Relaxed structures from a DFT study of C on Si's site near the interface of SiO2 on the polar faces of 4H-SiC

They can include metastable forms and reference structures, such as a clean host or a free molecule. Learned potentials proposed many of the starting structures, and made any amorphous part.

A periodic cell (C92H8O63Si119, charge +1, net moment 1 μB), relaxed in r2SCAN:
282
Lattice="11.0972 0 0 -0.4268 11.089 0 -0.8096 0.6209 25.9901" pbc="T T T"
C 4.061 4.637 0.505
C 4.933 1.636 0.644
C 3.17 7.628 0.624
C 7.96 1.045 0.735
C 0.971 5.304 0.728
C 6.157 6.866 0.699
C 8.277 9.03 0.701
C 10.85 0.114 0.762
C 1.885 2.384 0.76
C 10.012 3.055 0.785
C 7.032 3.894 0.778
C 9.184 6.071 0.814
C 0.183 8.291 0.803
C 5.303 9.819 0.782
C 2.317 10.563 0.755
Si 3.626 2.901 1.228
Si 2.753 5.856 1.165
Si 6.595 2.179 1.344
Si 5.737 5.134 1.29
Si 7.853 7.324 1.348
Si 4.876 8.088 1.327
Si 1.895 8.821 1.337
Si 7.033 10.325 1.264
Si 1.458 0.663 1.375
Si 0.605 3.582 1.38
Si 8.737 4.321 1.387
Si -0.226 6.589 1.435
Si 9.983 9.502 1.374
Si 4.033 11.046 1.356
Si 9.633 1.368 1.49
C 2.749 5.848 3.128
C 6.593 2.157 3.236
C 3.619 2.903 3.163
C 5.727 5.117 3.197
C 7.874 7.322 3.236
C 4.877 8.076 3.217
C 1.904 8.808 3.232
C 7.035 10.316 3.19
C 4.034 11.041 3.24
C 1.467 0.67 3.261
C 9.602 1.393 3.329
C 0.619 3.613 3.264
C 8.734 4.362 3.265
C -0.223 6.576 3.294
C 10.001 9.523 3.263
Si 3.183 1.184 3.849
Si 5.308 3.393 3.84
Si 2.34 4.132 3.819
Si 4.447 6.346 3.82
Si 6.592 8.576 3.829
Si 6.171 0.435 3.853
Si 0.21 1.899 3.917
Si 8.298 2.637 3.886
Si 10.444 4.847 3.89
Si 7.436 5.599 3.853
Si 1.496 7.076 3.851
Si 9.578 7.807 3.891
Si 3.604 9.311 3.857
Si 0.621 10.027 3.88
Si 8.728 10.755 3.892
C 2.342 4.135 5.741
C 4.451 6.352 5.734
C 6.59 8.573 5.736
C 6.17 0.425 5.751
C 3.181 1.181 5.756
C 0.203 1.902 5.797
C 8.297 2.637 5.772
C 5.311 3.39 5.75
C 10.441 4.853 5.775
C 7.437 5.601 5.755
C 1.49 7.077 5.758
C 9.575 7.809 5.785
C 3.605 9.311 5.759
C 0.626 10.028 5.787
C 8.73 10.76 5.778
Si 1.482 0.672 6.402
Si 9.581 1.401 6.383
Si 6.585 2.146 6.373
Si 3.61 2.899 6.383
Si 0.639 3.634 6.381
Si 8.726 4.365 6.372
Si 5.725 5.122 6.366
Si 2.762 5.854 6.388
Si -0.222 6.581 6.376
Si 7.851 7.331 6.374
Si 4.884 8.078 6.356
Si 1.915 8.796 6.399
Si 10.011 9.534 6.401
Si 7.021 10.287 6.382
Si 4.033 11.037 6.375
C 1.479 0.671 8.299
C 9.581 1.4 8.262
C 6.579 2.14 8.264
C 3.608 2.89 8.289
C 0.645 3.637 8.268
C 8.726 4.365 8.257
C 5.715 5.131 8.268
C 2.763 5.857 8.306
C -0.222 6.585 8.261
C 7.834 7.337 8.274
C 4.888 8.091 8.258
C 1.924 8.789 8.315
C 10.015 9.535 8.293
C 7.026 10.294 8.275
C 4.028 11.036 8.274
Si 6.988 3.873 8.838
Si 9.147 6.12 8.837
Si 7.877 0.933 8.909
Si 4.88 1.66 8.934
Si 1.906 2.403 8.928
Si 10.039 3.115 8.854
Si 4.024 4.605 8.923
Si 1.05 5.357 8.916
Si 6.113 6.862 8.916
Si 3.238 7.571 8.944
Si 0.205 8.299 8.911
Si 8.296 9.054 8.905
Si 5.315 9.812 8.886
Si 2.335 10.527 8.918
Si -0.665 11.269 8.912
C 10.05 3.107 10.72
C 6.971 3.876 10.694
C 9.113 6.135 10.689
C 5.35 9.948 10.75
C 7.882 0.948 10.825
C 1.899 2.403 10.841
C 4.02 4.594 10.838
C 1.049 5.363 10.833
C 0.232 8.281 10.804
C 8.297 9.046 10.803
C 2.33 10.517 10.811
C -0.672 11.27 10.809
C 4.876 1.658 10.87
C 5.975 6.953 10.888
C 3.409 7.584 10.924
Si 8.724 4.36 11.118
Si 1.464 0.666 11.422
Si 5.731 5.071 11.418
Si -0.281 6.567 11.417
Si 7.826 7.323 11.415
Si 10.028 9.535 11.412
Si 7.037 10.293 11.438
Si 9.591 1.431 11.465
Si 6.596 2.171 11.464
Si 3.584 2.884 11.519
Si 0.602 3.621 11.473
Si 2.765 5.812 11.494
Si 1.942 8.794 11.45
Si 4.009 11.001 11.486
C 4.803 7.685 11.582
C 8.729 4.321 12.841
C 4.885 7.978 13.135
C 1.469 0.661 13.277
C 5.806 5.052 13.277
C -0.303 6.521 13.317
C 7.892 7.247 13.283
C 1.856 8.779 13.304
C 10.007 9.543 13.283
C 7.005 10.262 13.312
C 9.573 1.436 13.446
C 6.61 2.16 13.397
C 0.553 3.612 13.425
C 2.764 5.835 13.385
C 4.017 10.952 13.395
C 3.574 2.9 13.483
Si 7.629 5.417 13.815
Si 8.346 2.862 13.903
Si 10.182 4.778 13.874
Si 4.535 6.248 13.908
Si 1.397 7.059 13.92
Si 9.578 7.802 13.866
Si 6.646 8.495 13.883
Si 0.605 10.035 13.907
Si 8.712 10.758 13.942
Si 6.161 0.406 13.973
Si 3.155 1.118 13.98
Si 0.216 1.857 14.01
Si 5.338 3.388 13.989
Si 3.549 9.174 13.954
Si 2.227 4.167 14.077
C 8.704 4.396 15.169
H 1.237 7.148 15.364
O 4.818 6.203 15.527
O 9.465 7.921 15.49
O 6.898 8.539 15.53
O 6.045 0.41 15.583
O 2.959 0.997 15.607
O 5.507 3.647 15.608
O 3.435 8.842 15.568
O 0.671 10.197 15.551
O 8.672 10.488 15.567
O 0.43 1.649 15.665
O 1.971 4.47 15.683
Si 8.391 8.976 16.123
Si 1.527 0.535 16.243
H 8.68 4.439 16.255
Si 5.193 4.951 16.525
H 10.406 1.759 17.129
Si 2.389 5.141 17.114
O 2.435 6.758 17.075
Si 3.118 8.234 17.073
Si 6.219 0.714 17.152
O 7.441 1.757 17.305
O 3.882 4.604 17.396
O 4.876 1.41 17.748
O 6.278 5.318 17.653
O 8.658 8.925 17.686
O 1.636 0.428 17.84
O 4.562 8.148 17.774
O 6.088 10.367 17.857
O 9.999 1.5 17.967
O 2.145 9.154 17.983
O 1.504 4.594 18.347
Si 8.589 2.134 18.386
O 8.712 3.758 18.498
O 8.939 6.459 18.688
Si 5.576 9.041 18.651
Si 8.366 7.956 18.946
Si 1.492 10.314 18.923
Si 4.559 2.2 19.136
O 6.756 8.031 19.095
O 3.002 2.609 19.258
Si 5.888 5.029 19.25
O 5.509 3.465 19.354
Si 8.703 5.053 19.477
O 0.08 9.956 19.609
Si 1.89 3.699 19.664
H 4.825 5.902 19.737
O 8.131 1.444 19.776
O 4.832 9.548 19.972
O 7.23 5.207 20.135
O 0.539 2.981 20.195
O 2.501 10.658 20.161
O 4.96 1.163 20.3
O 9.055 8.568 20.255
O 9.807 4.844 20.629
Si 4.051 10.761 20.675
Si -0.994 9.673 20.789
O 2.443 4.64 20.89
Si 8.669 1.147 21.268
Si -0.511 3.583 21.291
O 9.265 10.974 21.265
O 9.527 2.453 21.718
O 1.054 6.69 21.751
O -0.223 9.022 22.056
O 7.359 0.905 22.21
Si 1.65 5.24 22.181
O 4.521 10.657 22.223
O 0.408 4.208 22.494
Si 0.199 7.637 22.75
Si 5.623 11.515 23.067
O 9.968 6.801 23.201
O 2.526 5.507 23.517
O 5.22 1.568 23.823
O 1.145 7.922 24.041
O 8.831 4.469 24.102
O 4.121 3.704 24.227
O 9.765 2.039 24.319
O 5.081 5.994 24.313
O 3.939 8.188 24.269
O 6.682 8.247 24.28
O 2.389 10.122 24.334
O 8.708 10.381 24.331
O 6.156 10.652 24.314
O -0.001 11.243 24.332
O 2.622 1.591 24.367
Si 9.592 5.885 24.471
Si 3.681 5.178 24.607
Si 4.079 2.206 24.745
Si 5.323 7.517 24.818
Si 2.442 8.566 24.761
Si 7.318 9.672 24.835
Si 1.499 11.325 24.9
Si 9.632 11.632 24.884
Si 8.796 3.129 25.044
O 7.443 2.148 25.327
O -0.092 5.67 25.288
O 8.554 6.774 25.357
H 0.993 3.016 25.654
H 6.254 4.504 25.673
H -0.648 8.863 25.697
H 4.461 10.45 25.679

A periodic cell (C92H8O63Si119, charge +2), relaxed in r2SCAN:
282
Lattice="11.0972 0 0 -0.4268 11.089 0 -0.8096 0.6209 25.9901" pbc="T T T"
C 4.054 4.629 0.501
C 4.928 1.629 0.642
C 3.167 7.62 0.618
C 7.96 1.038 0.722
C 0.962 5.29 0.709
C 6.157 6.857 0.694
C 8.275 9.024 0.694
C 10.848 0.106 0.756
C 1.882 2.378 0.755
C 10.008 3.043 0.778
C 7.026 3.882 0.771
C 9.186 6.056 0.793
C 0.182 8.285 0.796
C 5.3 9.811 0.775
C 2.314 10.557 0.751
Si 3.621 2.896 1.229
Si 2.751 5.856 1.164
Si 6.584 2.17 1.343
Si 5.729 5.127 1.287
Si 7.845 7.327 1.346
Si 4.871 8.083 1.324
Si 1.895 8.819 1.335
Si 7.025 10.319 1.26
Si 1.454 0.656 1.374
Si 0.595 3.571 1.381
Si 8.73 4.308 1.382
Si -0.229 6.593 1.435
Si 9.976 9.5 1.372
Si 4.027 11.041 1.354
Si 9.629 1.359 1.491
C 2.744 5.837 3.122
C 6.592 2.143 3.232
C 3.616 2.891 3.163
C 5.724 5.104 3.191
C 7.875 7.311 3.228
C 4.875 8.065 3.211
C 1.902 8.799 3.227
C 7.032 10.306 3.185
C 4.032 11.03 3.237
C 1.466 0.662 3.259
C 9.599 1.381 3.329
C 0.615 3.603 3.26
C 8.732 4.351 3.257
C -0.224 6.565 3.284
C 9.998 9.515 3.258
Si 5.303 3.383 3.842
Si 2.336 4.122 3.823
Si 4.442 6.336 3.82
Si 6.586 8.569 3.832
Si 6.164 0.423 3.861
Si 3.181 1.173 3.858
Si 0.206 1.89 3.921
Si 8.293 2.627 3.888
Si 10.439 4.838 3.89
Si 7.431 5.589 3.853
Si 1.495 7.071 3.853
Si 9.575 7.803 3.891
Si 3.601 9.304 3.862
Si 0.616 10.022 3.882
Si 8.72 10.747 3.9
C 5.311 3.377 5.746
C 2.341 4.12 5.74
C 7.437 5.59 5.747
C 4.449 6.336 5.724
C 6.587 8.559 5.731
C 6.168 0.409 5.757
C 3.184 1.163 5.765
C 0.199 1.89 5.798
C 8.294 2.625 5.77
C 10.44 4.843 5.769
C 1.49 7.067 5.75
C 9.579 7.8 5.775
C 3.604 9.297 5.756
C 0.622 10.02 5.78
C 8.719 10.746 5.785
Si 1.482 0.659 6.409
Si 9.577 1.388 6.393
Si 6.584 2.131 6.382
Si 3.612 2.883 6.393
Si 0.637 3.622 6.388
Si 8.725 4.354 6.375
Si 5.727 5.108 6.369
Si 2.763 5.84 6.393
Si -0.219 6.57 6.377
Si 7.857 7.319 6.372
Si 4.882 8.058 6.36
Si 1.911 8.787 6.4
Si 10.011 9.523 6.406
Si 7.009 10.267 6.406
Si 4.039 11.013 6.401
C 4.883 8.059 8.24
C 1.477 0.665 8.299
C 9.57 1.386 8.267
C 6.576 2.125 8.265
C 3.612 2.877 8.293
C 0.641 3.627 8.269
C 8.725 4.355 8.251
C 5.72 5.12 8.259
C 2.761 5.847 8.298
C -0.219 6.577 8.253
C 7.845 7.33 8.253
C 1.916 8.786 8.297
C 10.012 9.529 8.29
C 7.001 10.268 8.305
C 4.039 11.004 8.305
Si 6.986 3.858 8.845
Si 9.153 6.112 8.835
Si 7.865 0.908 8.927
Si 1.909 2.394 8.937
Si 10.034 3.103 8.863
Si 4.032 4.599 8.932
Si 1.055 5.348 8.924
Si 6.135 6.852 8.92
Si 0.206 8.291 8.913
Si 8.298 9.039 8.917
Si 2.332 10.515 8.929
Si -0.664 11.259 8.921
Si 4.884 1.636 8.951
Si 3.227 7.569 8.95
Si 5.298 9.736 8.954
C 10.044 3.093 10.726
C 6.964 3.873 10.693
C 9.126 6.129 10.682
C 7.847 0.903 10.832
C 1.903 2.406 10.839
C 4.031 4.592 10.833
C 1.062 5.366 10.83
C 6.025 6.959 10.846
C 0.223 8.284 10.799
C 8.305 9.043 10.805
C 2.322 10.521 10.812
C -0.673 11.272 10.809
C 4.884 1.612 10.874
C 3.38 7.615 10.888
C 5.26 9.58 10.89
Si 8.71 4.366 11.117
Si 1.464 0.675 11.43
Si 5.737 5.137 11.403
Si -0.275 6.567 11.418
Si 7.827 7.323 11.404
Si 1.938 8.796 11.44
Si 10.023 9.539 11.419
Si 9.568 1.416 11.477
Si 6.591 2.171 11.471
Si 3.597 2.884 11.522
Si 0.603 3.631 11.48
Si 2.797 5.867 11.48
C 4.891 8.061 11.453
Si 6.99 10.237 11.456
Si 4.021 10.944 11.5
C 8.742 4.323 12.839
C 4.91 8.041 13.18
C 1.474 0.671 13.278
C 5.816 5.072 13.263
C -0.294 6.529 13.313
C 7.896 7.26 13.28
C 1.873 8.79 13.299
C 10.017 9.549 13.283
C 7.016 10.273 13.325
C 9.577 1.442 13.444
C 6.614 2.173 13.397
C 0.563 3.622 13.421
C 2.78 5.853 13.373
C 4.019 10.967 13.403
C 3.582 2.912 13.475
Si 7.627 5.436 13.813
Si 8.345 2.876 13.91
Si 10.187 4.792 13.879
Si 4.554 6.313 13.878
Si 1.413 7.072 13.917
Si 9.581 7.811 13.869
Si 6.637 8.519 13.915
Si 0.616 10.042 13.912
Si 6.163 0.421 13.981
Si 3.16 1.138 13.984
Si 0.22 1.87 14.016
Si 5.341 3.418 13.983
Si 3.569 9.195 13.981
Si 8.718 10.768 13.95
Si 2.24 4.193 14.07
C 8.703 4.413 15.165
H 1.241 7.157 15.359
O 4.828 6.231 15.507
O 9.484 7.932 15.492
O 6.05 0.422 15.588
O 2.958 1.019 15.608
O 5.512 3.672 15.599
O 6.925 8.55 15.555
O 3.411 8.879 15.593
O 0.677 10.21 15.551
O 8.694 10.501 15.572
O 0.43 1.66 15.665
O 1.972 4.488 15.673
Si 8.417 8.989 16.136
Si 1.53 0.548 16.247
H 8.676 4.458 16.251
Si 5.194 4.984 16.509
H 10.413 1.774 17.146
Si 2.39 5.158 17.108
O 2.429 6.773 17.074
Si 3.109 8.25 17.089
Si 6.224 0.726 17.158
O 7.446 1.771 17.305
O 3.886 4.627 17.382
O 6.28 5.34 17.642
O 8.689 8.943 17.697
O 1.637 0.441 17.843
O 4.879 1.419 17.75
O 4.557 8.163 17.782
O 6.096 10.379 17.859
O 10.002 1.509 17.979
O 2.132 9.159 18.005
O 1.507 4.603 18.339
Si 8.591 2.148 18.387
O 8.716 3.772 18.496
Si 5.58 9.054 18.65
O 8.949 6.474 18.688
Si 8.375 7.97 18.948
Si 1.489 10.33 18.931
Si 4.564 2.216 19.134
O 6.764 8.046 19.086
Si 5.888 5.048 19.237
O 3.006 2.62 19.257
O 5.511 3.483 19.346
Si 8.703 5.069 19.473
O 0.076 9.984 19.623
Si 1.891 3.708 19.655
H 4.825 5.919 19.726
O 8.128 1.461 19.78
O 4.841 9.565 19.975
O 7.229 5.225 20.127
O 0.539 2.994 20.193
O 2.502 10.676 20.166
O 4.965 1.181 20.303
O 9.055 8.577 20.267
O 9.802 4.857 20.631
Si 4.054 10.777 20.668
Si -1.001 9.689 20.793
O 2.442 4.649 20.886
Si 8.667 1.163 21.268
Si -0.513 3.595 21.284
O 9.256 10.985 21.28
O 9.529 2.465 21.725
O 1.055 6.703 21.748
O -0.229 9.038 22.066
O 7.361 0.922 22.221
Si 1.646 5.249 22.169
O 4.514 10.67 22.222
O 0.402 4.224 22.494
Si 0.195 7.648 22.739
Si 5.623 11.518 23.059
O 9.964 6.804 23.192
O 2.518 5.514 23.515
O 5.228 1.562 23.842
O 1.133 7.922 24.044
O 8.823 4.463 24.101
O 4.111 3.698 24.224
O 9.762 2.029 24.316
O 5.081 5.982 24.314
O 3.938 8.178 24.265
O 6.689 8.23 24.284
O 2.397 10.118 24.335
O 8.71 10.367 24.331
O 6.152 10.639 24.304
O -0.001 11.23 24.329
O 2.615 1.587 24.366
Si 9.588 5.878 24.446
Si 3.674 5.174 24.593
Si 4.074 2.2 24.738
Si 2.439 8.558 24.748
Si 5.321 7.507 24.807
Si 7.314 9.666 24.821
Si 1.499 11.318 24.89
Si 9.632 11.62 24.873
Si 8.794 3.118 25.034
O 7.441 2.133 25.327
O -0.104 5.681 25.288
O 8.562 6.769 25.357
H 0.99 3.011 25.649
H 6.247 4.488 25.666
H -0.648 8.856 25.69
H 4.46 10.443 25.672

A periodic cell (C92H8O63Si119, charge -1, net moment 1 μB), relaxed in r2SCAN:
282
Lattice="11.0972 0 0 -0.4268 11.089 0 -0.8096 0.6209 25.9901" pbc="T T T"
C 4.059 4.634 0.491
C 4.93 1.634 0.634
C 3.168 7.624 0.614
C 7.959 1.04 0.722
C 1.884 2.381 0.747
C 0.97 5.299 0.715
C 6.157 6.861 0.685
C 8.274 9.026 0.688
C 2.315 10.559 0.745
C 10.849 0.11 0.751
C 10.012 3.05 0.772
C 7.032 3.888 0.762
C 9.181 6.064 0.801
C 0.18 8.287 0.788
C 5.302 9.816 0.766
Si 3.624 2.897 1.224
Si 2.751 5.851 1.159
Si 6.595 2.174 1.337
Si 5.738 5.128 1.281
Si 7.853 7.319 1.339
Si 4.876 8.084 1.319
Si 1.892 8.816 1.33
Si 7.032 10.321 1.258
Si 4.032 11.042 1.349
Si 1.457 0.66 1.369
Si 0.604 3.577 1.374
Si 8.736 4.315 1.38
Si -0.227 6.583 1.424
Si 9.981 9.497 1.366
Si 9.631 1.363 1.484
C 3.619 2.897 3.149
C 2.748 5.84 3.11
C 1.467 0.667 3.247
C 6.594 2.15 3.222
C 5.728 5.109 3.178
C 7.876 7.317 3.218
C 4.877 8.071 3.198
C 1.902 8.803 3.215
C 9.998 9.519 3.245
C 7.034 10.312 3.175
C 4.034 11.036 3.225
C 9.601 1.387 3.318
C 0.617 3.607 3.251
C 8.735 4.354 3.251
C -0.223 6.57 3.275
Si 3.184 1.177 3.848
Si 5.309 3.385 3.833
Si 2.339 4.123 3.813
Si 7.437 5.593 3.845
Si 4.447 6.338 3.807
Si 1.495 7.07 3.842
Si 6.593 8.571 3.82
Si 3.604 9.307 3.848
Si 6.17 0.428 3.852
Si 0.209 1.894 3.915
Si 8.297 2.631 3.884
Si 10.444 4.843 3.885
Si 9.582 7.803 3.879
Si 0.617 10.025 3.871
Si 8.726 10.75 3.89
C 6.171 0.417 5.742
C 3.184 1.172 5.747
C 5.313 3.378 5.731
C 2.342 4.122 5.722
C 7.441 5.596 5.732
C 4.452 6.339 5.702
C 1.492 7.071 5.735
C 6.593 8.566 5.711
C 3.606 9.305 5.733
C 0.2 1.896 5.787
C 8.297 2.631 5.762
C 10.442 4.849 5.761
C 9.586 7.807 5.758
C 0.62 10.029 5.761
C 8.726 10.755 5.768
Si 4.885 8.066 6.337
Si 1.482 0.667 6.401
Si 9.578 1.395 6.388
Si 6.585 2.138 6.378
Si 3.614 2.89 6.384
Si 0.64 3.629 6.382
Si 8.726 4.363 6.372
Si 5.727 5.111 6.351
Si 2.764 5.841 6.373
Si -0.217 6.578 6.372
Si 7.864 7.33 6.354
Si 1.909 8.799 6.379
Si 10.011 9.53 6.399
Si 7.016 10.275 6.389
Si 4.036 11.023 6.382
C 8.728 4.364 8.245
C 5.723 5.114 8.228
C -0.215 6.584 8.246
C 7.861 7.339 8.224
C 4.888 8.064 8.203
C 1.482 0.67 8.287
C 9.575 1.393 8.258
C 6.582 2.13 8.259
C 3.617 2.882 8.282
C 0.645 3.632 8.257
C 2.763 5.84 8.264
C 1.912 8.799 8.262
C 10.016 9.535 8.282
C 7.016 10.277 8.275
C 4.036 11.016 8.272
Si 6.986 3.869 8.844
Si 9.152 6.125 8.835
Si 7.867 0.911 8.922
Si 4.886 1.64 8.943
Si 1.911 2.402 8.927
Si 10.036 3.113 8.856
Si 4.037 4.609 8.919
Si 1.059 5.356 8.914
Si 6.152 6.845 8.867
Si 3.209 7.57 8.889
Si 0.212 8.302 8.906
Si 8.297 9.046 8.909
Si 5.307 9.762 8.903
Si 2.337 10.52 8.917
Si -0.662 11.268 8.912
C 10.044 3.107 10.715
C 6.963 3.893 10.695
C 9.12 6.148 10.685
C 7.848 0.897 10.829
C 1.909 2.412 10.828
C 4.04 4.597 10.824
C 1.075 5.378 10.819
C 6.018 6.975 10.774
C 3.397 7.621 10.798
C 0.246 8.294 10.794
C 8.31 9.049 10.803
C 5.264 9.569 10.817
C 2.331 10.524 10.804
C -0.665 11.278 10.798
C 4.89 1.601 10.867
C 4.896 8.05 11.047
Si 8.718 4.374 11.114
Si 1.478 0.675 11.416
Si 5.735 5.166 11.417
Si -0.262 6.577 11.405
Si 7.808 7.341 11.424
Si 1.984 8.792 11.44
Si 10.037 9.541 11.402
Si 9.576 1.419 11.458
Si 6.597 2.171 11.455
Si 3.61 2.882 11.504
Si 0.616 3.639 11.462
Si 2.828 5.886 11.469
Si 6.982 10.214 11.472
Si 4.035 10.914 11.503
C 8.737 4.351 12.837
C 1.483 0.68 13.271
C 5.809 5.108 13.303
C -0.282 6.541 13.303
C 7.887 7.29 13.327
C 1.906 8.797 13.315
C 10.025 9.562 13.263
C 9.589 1.459 13.43
C 6.622 2.182 13.379
C 0.574 3.635 13.413
C 2.802 5.874 13.366
C 7.021 10.274 13.364
C 4.022 10.973 13.42
C 3.588 2.921 13.459
Si 7.632 5.454 13.816
C 4.928 8.081 13.782
Si 8.356 2.886 13.885
Si 10.198 4.802 13.858
Si 1.435 7.076 13.902
Si 9.598 7.822 13.857
Si 0.63 10.039 13.887
Si 8.735 10.782 13.933
Si 6.168 0.428 13.972
Si 3.175 1.145 13.963
Si 0.233 1.879 13.996
Si 5.352 3.419 13.963
Si 2.264 4.211 14.038
Si 4.566 6.355 14.006
Si 6.624 8.529 14.076
Si 3.583 9.201 14.133
C 8.725 4.408 15.159
H 1.272 7.121 15.351
O 9.616 7.974 15.493
O 0.641 10.225 15.534
O 6.056 0.47 15.594
O 2.959 1.036 15.599
O 5.519 3.536 15.61
O 4.712 6.019 15.63
O 8.801 10.556 15.573
O 0.437 1.669 15.664
O 2.013 4.469 15.666
O 7.09 8.597 15.694
O 3.15 9.052 15.758
Si 1.537 0.541 16.222
H 8.71 4.444 16.246
Si 8.584 9.046 16.161
Si 5.163 4.794 16.562
Si 6.211 0.792 17.149
H 10.393 1.741 17.068
Si 2.412 5.097 17.113
O 2.458 6.713 17.147
Si 3.028 8.243 17.157
O 7.45 1.815 17.326
O 3.86 4.458 17.472
O 6.264 5.174 17.685
O 8.869 9.002 17.735
O 4.889 1.523 17.762
O 4.52 8.206 17.781
O 1.249 11.469 17.825
O 10.026 1.556 17.946
O 6.052 10.456 17.889
O 2.029 9.021 18.181
O 1.483 4.545 18.329
Si 8.617 2.172 18.383
O 8.736 3.792 18.54
Si 5.573 9.085 18.611
O 8.956 6.507 18.713
Si 8.415 8.024 18.933
O 6.801 8.101 18.983
Si 1.463 10.312 18.968
Si 4.54 2.221 19.185
O 2.967 2.564 19.341
Si 5.871 5.027 19.284
O 5.444 3.493 19.543
Si 8.699 5.102 19.492
Si 1.862 3.688 19.662
H 4.841 5.967 19.718
O 0.038 10.076 19.687
O 8.173 1.463 19.775
O 4.864 9.529 19.989
O 7.225 5.248 20.149
O 0.501 2.999 20.218
O 2.502 10.655 20.191
O 4.976 1.133 20.291
O 9.027 8.611 20.302
O 9.795 4.899 20.66
Si 4.061 10.738 20.671
Si 10.07 9.719 20.841
O 2.413 4.655 20.878
Si 8.654 1.19 21.284
Si -0.537 3.624 21.306
O 9.234 11.008 21.353
O 9.491 2.507 21.744
O 1.046 6.715 21.751
O -0.243 9.043 22.091
O 7.33 0.953 22.207
Si 1.64 5.26 22.171
O 4.518 10.649 22.228
O 0.395 4.239 22.508
Si 0.187 7.649 22.755
Si 5.612 11.522 23.061
O 9.959 6.803 23.197
O 2.528 5.522 23.502
O 5.207 1.565 23.828
O 1.136 7.921 24.046
O 8.83 4.461 24.089
O 4.101 3.702 24.21
O 9.768 2.033 24.312
O 5.079 5.99 24.298
O 3.933 8.181 24.258
O 6.674 8.249 24.265
O 2.386 10.118 24.324
O 8.708 10.376 24.324
O 6.162 10.658 24.3
O -0.003 11.235 24.322
O 2.612 1.587 24.358
Si 9.588 5.878 24.462
Si 3.675 5.179 24.597
Si 4.066 2.207 24.743
Si 5.319 7.513 24.809
Si 2.439 8.562 24.758
Si 7.314 9.672 24.827
Si 1.496 11.319 24.895
Si 9.631 11.626 24.879
Si 8.798 3.123 25.037
O 7.444 2.144 25.313
O -0.096 5.664 25.274
O 8.543 6.763 25.342
H 0.991 3.014 25.642
H 6.256 4.495 25.658
H -0.651 8.861 25.683
H 4.461 10.449 25.664
